Relaxed structures: amorphous Sb45Ge17Se38

A learned potential made each cell by melting and quenching, and DFT then relaxed it at 0 K.

A cell of the glass, with its volume free (Ge17Sb44Se37), relaxed in r2SCAN+rVV10:
98
Lattice="14.2927 0 0 0 14.2927 0 0 0 14.2927" pbc="T T T"
Ge 13.803 5.302 0.116
Ge 6.41 8.526 0.12
Se 12.502 9.764 0.333
Se 3.012 10.073 0.848
Se 10.179 4.517 0.915
Sb 8.079 10.452 0.981
Se 11.496 1.049 1.261
Ge 8.955 2.377 1.292
Se 6.466 3.812 1.302
Sb 10.828 12.784 1.403
Ge 8.121 5.754 1.586
Sb 3.295 13.973 1.611
Se 4.998 7.354 1.749
Sb 0.804 8.772 1.653
Sb 13.8 12.999 1.917
Se 12.962 6.705 1.989
Sb 14.234 2.729 2.109
Sb 6.127 14.266 2.154
Sb 3.194 11.394 3.048
Sb 6.427 11.448 3.101
Se 0.326 10.881 3.29
Sb 2.315 3.752 3.452
Sb 9.668 8.072 3.566
Se 9.326 13.929 3.632
Ge 6.586 3.578 3.659
Sb 12.63 4.693 3.656
Se 1.804 7.381 3.732
Se 10.726 10.476 3.948
Ge 5.596 7.447 4.069
Se 8.935 3.667 4.166
Se 5.715 1.481 4.343
Sb 13.699 1.04 4.436
Sb 2.313 1.059 4.463
Se 5.247 5.145 4.897
Sb 3.446 8.865 5.048
Sb 8.76 11.794 5.028
Sb 0.64 5.092 5.403
Se 11.084 6.899 5.411
Sb 7.568 8.625 5.462
Sb 10.231 1.028 5.782
Se 5.182 12.292 5.979
Se 1.447 12.236 6.143
Se 13.478 2.989 6.221
Sb 9.592 4.874 6.424
Sb 7.501 0.604 6.833
Se 14.035 8.672 6.762
Se 10.936 12.999 6.904
Se 3.182 1.22 6.99
Sb 7.247 6.312 7.142
Ge 3.341 13.128 7.326
Ge 2.065 8.293 7.372
Sb 5.641 10.406 7.771
Se 7.403 2.994 7.89
Se 9.756 9.573 7.894
Sb 0.009 10.975 7.961
Sb 13.594 0.891 8.276
Se 2.562 6.191 8.438
Ge 9.04 13.354 8.414
Se 11.256 2.105 8.561
Sb 11.936 6.009 8.697
Ge 8.077 11.081 8.823
Sb 9.301 7.175 9.129
Sb 1.471 2.681 9.191
Se 2.083 9.924 9.189
Sb 4.18 12.102 9.717
Ge 9.88 0.732 10.019
Se 6.064 13.908 10.102
Se 5.699 7.86 10.265
Sb 11.996 10.061 10.363
Sb 7.807 2.427 10.495
Ge 3.615 6.683 10.532
Sb 13.503 7.624 10.504
Se 13.337 13.634 10.495
Sb 2.257 0.331 10.704
Se 8.749 4.842 10.942
Sb 11.343 4.402 11.115
Se 0.342 4.035 11.212
Se 4.26 4.501 11.249
Sb 7.75 10.917 11.562
Sb 9.729 8.869 11.655
Ge 11.505 0.287 11.807
Sb 4.699 0.988 12.097
Se 2.305 7.875 12.175
Sb 5.161 9.593 12.169
Ge 2.3 4.208 12.596
Ge 12.345 6.407 12.634
Ge 12.938 11.15 12.682
Sb 0.477 0.97 12.824
Se 10.861 12.509 12.917
Se 8.945 1.701 13.149
Ge 11.403 2.298 13.351
Sb 4.515 12.768 13.525
Se 7.68 6.692 13.572
Sb 0.89 12.518 13.724
Sb 7.47 12.89 13.827
Se 2.633 2.246 13.972
Sb 2.128 6.247 14.237
Sb 10.662 7.87 14.154

A cell of the glass, with its volume free (Ge17Sb46Se39), relaxed in r2SCAN+rVV10:
102
Lattice="14.3945 0 0 0 14.3945 0 0 0 14.3945" pbc="T T T"
Se 8.107 1.833 0.408
Ge 2.915 2.665 0.589
Ge 12.176 6.373 0.77
Sb 0.83 8.628 0.78
Se 5.515 10.642 0.766
Se 4.947 0.05 0.938
Se 11.421 10.284 1.052
Se 12.398 2.265 1.231
Ge 7.097 6.36 1.168
Sb 13.814 11.047 1.501
Sb 7.478 14.026 1.689
Ge 13.748 0.303 1.906
Se 3.225 5.739 1.911
Sb 4.135 8.645 1.94
Ge 7.688 9.789 1.872
Sb 9.291 4.854 2.149
Sb 13.927 4.884 2.177
Se 10.634 13.983 2.31
Se 1.601 1.519 2.496
Sb 10.525 7.66 2.458
Se 2.463 11.961 2.503
Se 6.388 7.791 3.063
Sb 3.56 14.215 3.204
Sb 6.332 3.304 3.332
Sb 0.467 7.363 3.374
Sb 10.151 11.63 3.462
Se 6.149 11.656 3.959
Sb 3.546 4.038 4.059
Sb 11.804 4.701 4.144
Sb 3.777 10.459 4.293
Ge 9.3 1.242 4.618
Se 6.737 1.153 4.676
Sb 12.326 7.635 4.718
Sb 12.681 11.048 4.789
Se 7.671 4.923 4.929
Sb 13.054 13.957 5.134
Se 4.154 6.219 5.332
Se 8.875 9.521 5.463
Se 9.308 13.307 5.489
Se 13.023 2.785 5.572
Sb 1.428 13.637 5.672
Ge 7.018 10.888 6.09
Se 1.42 9.154 6.151
Se 0.571 5.415 6.585
Se 3.657 2.949 6.776
Se 5.292 9.324 6.755
Ge 8.4 4.117 7.085
Ge 2.896 5.181 7.056
Se 9.496 1.946 7.188
Sb 4.54 13.184 7.161
Ge 11.604 3.297 7.438
Sb 6.779 7.299 7.381
Sb 10.516 5.773 7.554
Sb 11.512 11.05 7.55
Sb 0.935 11.422 7.612
Sb 1.188 1.156 7.775
Ge 0.95 7.474 7.787
Sb 7.374 12.912 7.865
Sb 9.346 8.758 8.005
Sb 11.977 13.892 8.006
Se 6.61 3.848 8.663
Sb 3.836 0.866 8.939
Se 2.969 6.638 8.933
Sb 3.469 10.945 8.934
Sb 13.032 7.586 9.163
Se 14.282 13.697 9.28
Se 12.697 2.701 9.462
Sb 13.319 10.392 9.743
Se 6.616 11.407 9.978
Ge 10.087 5.478 10.202
Sb 6.445 7.594 10.226
Ge 7.619 5.192 10.388
Se 10.439 13.319 10.459
Sb 8.678 9.613 10.781
Sb 2.993 13.012 10.822
Se 6.668 0.76 10.892
Se 3.972 3.769 10.998
Se 10.528 7.591 11.2
Ge 12.031 4.25 11.267
Sb 14.128 6.045 11.397
Sb 2.164 9.099 11.399
Sb 1.588 2.843 11.609
Sb 11.098 11.156 11.627
Sb 5.728 12.939 11.912
Se 13.288 0.885 12.099
Sb 4.477 7.661 12.441
Sb 5.545 2.42 12.637
Se 7.459 4.216 12.551
Sb 9.605 1.03 12.754
Ge 6.363 9.573 13.049
Se 2.519 0.836 13.192
Ge 11.81 2.495 13.233
Sb 2.581 11.224 13.162
Sb 13.095 8.015 13.273
Se 0.002 11.99 13.28
Se 1.212 4.116 13.827
Ge 0.187 0.032 13.881
Se 8.077 8.091 14.14
Se 10.463 4.979 14.174
Se 8.346 12.264 14.183
Sb 10.797 13.193 14.19
Sb 4.868 5.324 14.36

A cell of the glass, with its volume free (Ge17Sb44Se37), relaxed in r2SCAN+rVV10:
98
Lattice="14.2782 0 0 0 14.2782 0 0 0 14.2782" pbc="T T T"
Se 10.034 11.929 0.247
Se 5.889 10.027 0.311
Sb 2.406 3.948 0.66
Sb 6.735 5.512 0.717
Sb 9.135 1.337 0.966
Sb 6.845 12.365 0.966
Se 2.319 11.268 1.262
Sb 4.307 7.472 1.698
Sb 4.588 14.07 1.668
Ge 8.828 6.9 1.868
Sb 1.821 1.491 2.019
Sb 12.676 9.469 2.025
Sb 13.428 2.617 2.13
Se 13.177 13.578 2.157
Se 6.253 1.595 2.597
Sb 11.664 6.779 2.732
Sb 10.347 3.286 2.833
Se 7.888 8.988 2.761
Ge 3.236 9.635 2.853
Sb 3.036 5.302 3.091
Sb 14.229 5.353 3.092
Se 10.959 10.532 3.743
Ge 10.651 13.174 3.88
Ge 3.867 12.947 4.029
Ge 5.8 4.874 4.068
Se 4.909 10.76 4.143
Sb 8.61 5.133 4.166
Se 8.13 12.675 4.178
Se 1.508 8.809 4.308
Sb 1.267 12.349 4.613
Ge 13.193 2.084 4.758
Se 2.48 2.274 4.822
Sb 7.333 0.706 4.93
Se 5.195 7.083 5.054
Sb 7.731 7.942 5.089
Sb 10.591 1.62 5.207
Ge 12.93 10.943 5.283
Ge 0.785 0.609 5.43
Sb 10.914 7.463 5.439
Sb 14.148 4.355 5.815
Se 5.03 13.986 5.906
Se 5.671 3.603 6.207
Se 11.818 12.985 6.299
Sb 2.895 8.923 6.543
Ge 11.768 5.24 6.66
Se 7.572 10.098 6.693
Se 12.451 9.166 6.905
Sb 9.619 3.643 7.022
Ge 3.509 1.661 7.071
Sb 2.288 11.679 7.293
Sb 0.629 7.415 7.633
Se 1.305 0.544 7.737
Sb 5.295 5.498 7.889
Sb 8.267 13.755 7.92
Se 7.913 6.343 8.1
Sb 10.35 11.788 8.245
Ge 7.42 8.656 8.572
Sb 5.985 12.134 8.599
Se 13.114 2.356 8.908
Se 1.731 5.233 8.883
Sb 14.157 11.27 8.857
Se 12.155 6.118 8.952
Se 5.273 8.758 9.595
Se 4.989 0.043 9.692
Sb 10.593 3.018 9.685
Se 5.504 3.622 9.747
Ge 13.868 4.579 9.674
Sb 1.366 9.011 9.903
Se 8.944 9.469 10.153
Se 11.151 13.263 10.285
Sb 9.133 0.603 10.427
Se 2.189 2.048 10.599
Se 0.6 12.884 10.829
Sb 8.203 5.095 10.954
Sb 6.577 10.625 11.077
Sb 14.062 1.662 11.524
Sb 4.144 4.873 11.62
Se 3.698 11.401 11.646
Sb 13.697 7.771 11.691
Sb 12.19 10.171 11.694
Ge 4.62 13.643 11.926
Se 13.81 4.296 12.015
Sb 10.369 6.691 12.163
Sb 6.289 6.72 12.388
Ge 3.172 1.244 12.622
Ge 14.234 11.613 12.815
Se 6.858 13.47 12.826
Sb 2.96 7.712 13.428
Se 11.154 1.206 13.454
Sb 8.519 3.706 13.668
Se 1.294 0.411 13.839
Sb 4.841 3.019 13.773
Se 9.147 8.418 13.76
Ge 3.671 10.292 13.796
Se 10.839 4.821 13.964
Se 0.483 7.925 14.124
Ge 11.101 9.812 14.087
Sb 12.267 13.24 14.13

A cell of the glass, with its volume free (Ge17Sb46Se39), relaxed in r2SCAN+rVV10:
102
Lattice="14.488 0 0 0 14.488 0 0 0 14.488" pbc="T T T"
Ge 10.744 12.93 0.028
Ge 6.72 5.953 0.172
Se 5.176 7.718 0.464
Se 3.71 14.405 0.631
Se 0.864 11.32 0.675
Se 12.238 5.459 0.771
Se 2.93 4.352 1.011
Se 10.6 10.783 1.044
Sb 7.91 10.845 1.082
Se 6.836 2.341 1.232
Sb 0.997 6.157 1.222
Sb 10.727 3.426 1.303
Se 9.668 14.446 1.538
Se 13.659 8.701 1.783
Se 4.844 11.268 2.091
Se 12.814 1.959 2.167
Ge 7.051 4.544 2.171
Ge 5.598 13.591 2.192
Se 2.44 8.11 2.385
Sb 1.651 0.433 2.461
Se 8.001 8.717 2.626
Sb 11.94 7.141 2.793
Ge 0.629 12.456 2.781
Ge 11.547 0.054 3.019
Sb 5.085 8.006 3.076
Sb 9.387 5.033 3.392
Sb 12.572 12.092 3.567
Sb 4.988 5.182 3.734
Se 4.211 2.188 4.262
Se 7.796 12.271 4.413
Sb 3.697 13.985 4.357
Sb 1.842 3.522 4.51
Sb 0.864 8.485 4.525
Sb 2.268 11.233 4.477
Sb 13.852 5.806 4.614
Ge 8.255 9.986 4.699
Se 10.564 9.587 4.947
Sb 0.232 1.117 5.035
Se 10.611 0.788 5.086
Sb 12.324 2.857 5.213
Sb 8.413 3.147 5.332
Sb 6.39 5.073 6.245
Sb 2.999 7.436 6.277
Ge 6.155 12.657 6.316
Se 6.81 0.635 6.378
Se 7.032 8.786 6.389
Sb 12.837 12.929 6.364
Sb 4.604 9.838 6.622
Sb 10.076 6.57 6.661
Sb 2.156 0.061 6.882
Sb 4.86 2.673 6.961
Se 2.287 4.215 7.031
Sb 0.998 11.915 6.984
Se 13.49 9.024 7.096
Sb 12.885 6.41 7.319
Sb 11.363 10.529 7.364
Se 12.172 3.074 7.795
Sb 9.664 3.978 7.873
Sb 8.14 11.869 8.257
Sb 0.971 2.368 8.627
Sb 1.48 7.454 8.719
Ge 6.833 0.643 8.794
Sb 9.503 8.134 9.067
Se 8.917 14.125 9.234
Se 6.481 2.881 9.307
Ge 4.409 9.826 9.332
Se 4.925 13.759 9.404
Sb 3.584 5.828 9.785
Sb 1.776 10.092 9.906
Ge 5.988 11.681 9.868
Se 12.011 12.018 9.941
Se 14.236 0.101 10.07
Se 3.04 1.992 10.182
Se 7.948 6.278 10.153
Sb 12.057 7.779 10.423
Se 0.073 4.232 10.651
Sb 4.949 7.905 11.181
Se 11.492 5.423 11.319
Sb 12.115 0.726 11.443
Sb 9.6 10.673 11.396
Ge 1.68 0.503 11.462
Se 2.556 12.906 11.779
Ge 2.082 5.081 11.887
Sb 13.514 11.226 11.877
Ge 9.232 5.491 11.983
Se 6.154 0.845 12.217
Se 9.161 3.136 12.45
Se 5.937 11.647 12.359
Sb 2.676 9.125 12.517
Se 9.318 13.144 12.583
Sb 13.438 3.046 12.719
Se 5.825 4.743 12.789
Sb 0.702 7.123 12.959
Sb 11.581 9.284 12.956
Sb 7.488 9.429 13.023
Ge 3.23 3.29 13.321
Ge 6.984 2.722 13.369
Se 1.068 1.688 13.485
Sb 13.172 13.558 13.647
Ge 6.997 13.537 13.692
Se 8.904 6.848 13.975
Sb 3.295 11.879 14.359

A cell of the glass, with its volume free (Ge17Sb44Se37), relaxed in r2SCAN+rVV10:
98
Lattice="14.3366 0 0 0 14.3366 0 0 0 14.3366" pbc="T T T"
Ge 5.197 0.752 0.066
Se 11.228 1.984 0.075
Se 14.131 11.932 0.189
Se 5.568 12.723 0.415
Se 11.956 5.789 0.495
Sb 7.983 9.938 0.623
Ge 3.268 12.243 0.745
Ge 12.848 3.564 0.897
Se 4.707 7.451 1.013
Sb 10.852 9.654 1.122
Sb 1.795 0.067 1.275
Ge 7.349 5.284 1.485
Ge 6.978 7.698 1.764
Se 9.477 4.241 1.94
Se 3.981 1.418 2.034
Sb 8.612 13.691 1.99
Sb 2.181 4.467 2.058
Sb 0.916 7.132 2.337
Se 3.091 10.459 2.276
Sb 11.445 13.601 2.374
Se 13.806 9.941 2.943
Ge 7.908 1.954 3.019
Se 13.02 2.833 3.158
Sb 3.751 6.55 3.284
Sb 7.59 11.033 3.303
Se 5.952 4.419 3.355
Se 0.985 13.483 3.505
Sb 10.524 11.098 3.616
Se 9.974 7.552 3.865
Ge 7.686 8.351 4.071
Ge 1.495 11.073 4.061
Ge 0.632 3.89 4.22
Sb 10.087 4.963 4.392
Se 6.331 0.632 4.632
Se 9.773 1.81 4.679
Sb 13.718 6.269 4.661
Sb 4.76 12.14 5.004
Sb 12.459 9.343 5.06
Ge 7.491 5.087 5.157
Sb 13.21 0.482 5.654
Sb 1.516 1.764 5.819
Ge 5.088 2.441 5.826
Se 6.693 7.183 5.906
Se 4.381 9.73 5.896
Se 3.009 5.177 6.278
Sb 1.502 7.358 6.321
Se 10.238 13.021 6.399
Sb 8.301 0.648 6.57
Se 7.068 3.557 6.926
Sb 2.74 13.31 6.903
Se 13.831 10.525 6.997
Se 6.342 12.656 6.963
Ge 0.122 12.816 6.978
Sb 10.823 5.221 8.136
Se 9.065 9.777 8.104
Ge 12.478 1.307 8.158
Sb 5.511 10.323 8.197
Sb 13.378 3.812 8.432
Sb 11.984 7.904 8.415
Ge 9.883 11.985 8.492
Sb 4.665 1.497 8.567
Sb 1.852 2.135 8.711
Se 4.422 7.709 8.715
Se 10.19 1.745 8.792
Sb 2.867 4.853 8.877
Sb 0.29 6.807 8.948
Ge 13.436 13.544 9.144
Sb 3.358 12.014 9.396
Se 8.032 6.733 9.591
Sb 5.453 3.996 9.816
Sb 1.894 9.082 9.821
Se 8.146 12.874 9.824
Se 11.743 12.075 10.02
Ge 8.423 8.949 10.287
Sb 5.23 13.925 10.61
Sb 9.94 5.229 10.92
Sb 9.746 0.285 10.984
Se 0.682 13.789 10.958
Sb 12.752 3.83 11.215
Sb 5.22 7.435 11.155
Sb 11.757 7.442 11.267
Se 6.447 9.814 11.324
Se 14.13 9.91 11.257
Se 7.761 1.984 11.355
Se 2.855 8.098 12.05
Se 10.07 9.285 11.96
Sb 0.844 5.178 12.133
Sb 3.476 1.113 12.362
Sb 4.076 3.963 12.387
Ge 0.703 11.77 12.358
Sb 12.974 1.23 12.546
Se 3.044 11.633 12.76
Se 6.646 4.392 13.658
Se 8.578 13.495 13.739
Sb 0.73 2.881 13.933
Sb 13.923 7.186 13.932
Sb 7.73 1.814 13.96
Sb 11.516 12.24 14.149

A cell of the glass, with its volume free (Ge17Sb46Se39), relaxed in r2SCAN+rVV10:
102
Lattice="14.5291 0 0 0 14.5291 0 0 0 14.5291" pbc="T T T"
Ge 0.25 5.65 0.493
Ge 1.704 9.927 0.704
Se 3.54 0.399 0.828
Se 11.688 3.878 0.772
Sb 10.634 7.83 0.92
Se 1.213 3.431 0.98
Se 13.894 9.049 1.059
Se 6.763 13.41 1.111
Se 4.904 4.398 1.306
Sb 7.959 6.753 1.263
Ge 10.268 1.887 1.469
Ge 6.357 2.553 1.75
Sb 11.052 10.451 2.04
Sb 13.904 1.645 2.236
Se 8.472 3.393 2.371
Ge 14.059 7.015 2.403
Sb 9.021 13.642 2.423
Sb 3.425 8.096 2.475
Sb 8.242 10.825 2.635
Ge 4.781 13.663 2.732
Se 0.449 11.713 3.332
Sb 11.617 6.7 3.418
Sb 4.617 5.584 3.63
Se 7.344 7.853 3.575
Se 5.57 1.348 3.703
Se 1.329 0.673 3.841
Se 13.023 3.397 3.875
Ge 1.226 7.926 3.946
Se 12.194 14.321 3.95
Sb 4.361 10.419 4.391
Sb 2.15 4.353 4.473
Sb 11.728 9.293 4.676
Ge 14.376 9.843 4.698
Ge 14.365 13.542 4.692
Sb 8.102 0.637 4.824
Sb 8.461 5.768 4.863
Sb 8.866 11.282 5.308
Sb 6.516 12.874 5.63
Sb 12.248 1.703 5.924
Se 10.482 3.62 6.148
Sb 1.819 6.623 6.172
Se 3.49 3.108 6.334
Ge 2.906 11.805 6.29
Sb 5.345 8.651 6.436
Se 13.781 6.075 6.459
Sb 6.26 5.144 6.765
Ge 7.965 9.271 6.756
Se 10.205 0.086 6.991
Sb 9.73 7.275 6.986
Sb 1.516 1.716 7.182
Se 6.827 2.598 7.22
Sb 0.73 10.449 7.17
Sb 11.333 12.292 7.339
Sb 14.122 13.057 7.395
Sb 3.433 14.179 7.779
Sb 4.558 10.787 8.149
Sb 9.159 3.045 8.379
Sb 6.704 12.669 8.521
Ge 13.519 6.938 8.616
Sb 8.133 5.76 8.849
Se 8.252 10.563 8.815
Se 12.521 9.155 8.945
Se 1.384 2.8 9.615
Se 11.864 5.565 9.6
Se 4.314 5.159 9.672
Se 1.033 7.167 9.762
Sb 1.807 13.047 9.83
Sb 4.511 2.655 10.263
Sb 6.293 8.083 10.296
Sb 10.777 11.981 10.287
Sb 14.485 0.725 10.472
Se 9.51 14.248 10.51
Sb 10.699 7.722 10.589
Sb 3.748 9.493 10.588
Sb 0.04 9.342 10.896
Se 7.11 2.684 10.951
Se 11.602 2.585 11.433
Se 13.089 12.55 11.409
Se 3.777 13.571 11.799
Sb 5.04 6.163 11.992
Ge 4.891 11.365 12.118
Se 7.232 11.72 12.132
Ge 10.607 0.607 12.432
Sb 7.936 9.233 12.391
Se 9.474 5.772 12.533
Sb 13.69 5.773 12.524
Se 3.936 2.882 12.802
Sb 12.521 8.372 12.819
Ge 1.377 3.182 12.914
Sb 7.188 4.393 12.883
Se 0.597 0.847 12.974
Ge 11.47 4.379 13.028
Se 2.097 8.641 13.117
Se 10.143 11.675 13.725
Sb 12.072 13.257 13.76
Se 8.967 1.653 13.856
Ge 2.939 13.001 14.045
Sb 6.095 0.947 14.09
Se 0.812 12.069 14.21
Se 6.406 8.317 14.306
Sb 2.724 6.528 14.503
Se 4.441 11.197 14.486
